Relaxed crystal structures

SrNH (Pnma), relaxed in r2SCAN:
{"group": "Pnma", "cell": {"a": 7.534, "b": 3.947, "c": 5.594}, "sites": [["Sr", "4c", 0.1472, 0.25, 0.1923], ["N", "4c", 0.1157, 0.25, 0.7367], ["H", "4c", 0.0175, 0.25, 0.6088]]}

CaNH (I4mm), relaxed in r2SCAN:
{"group": "I4mm", "cell": {"a": 3.522, "c": 5.657}, "sites": [["Ca", "2a", 0, 0, 0], ["N", "2a", 0, 0, 0.4057], ["H", "2a", 0, 0, 0.5875]]}
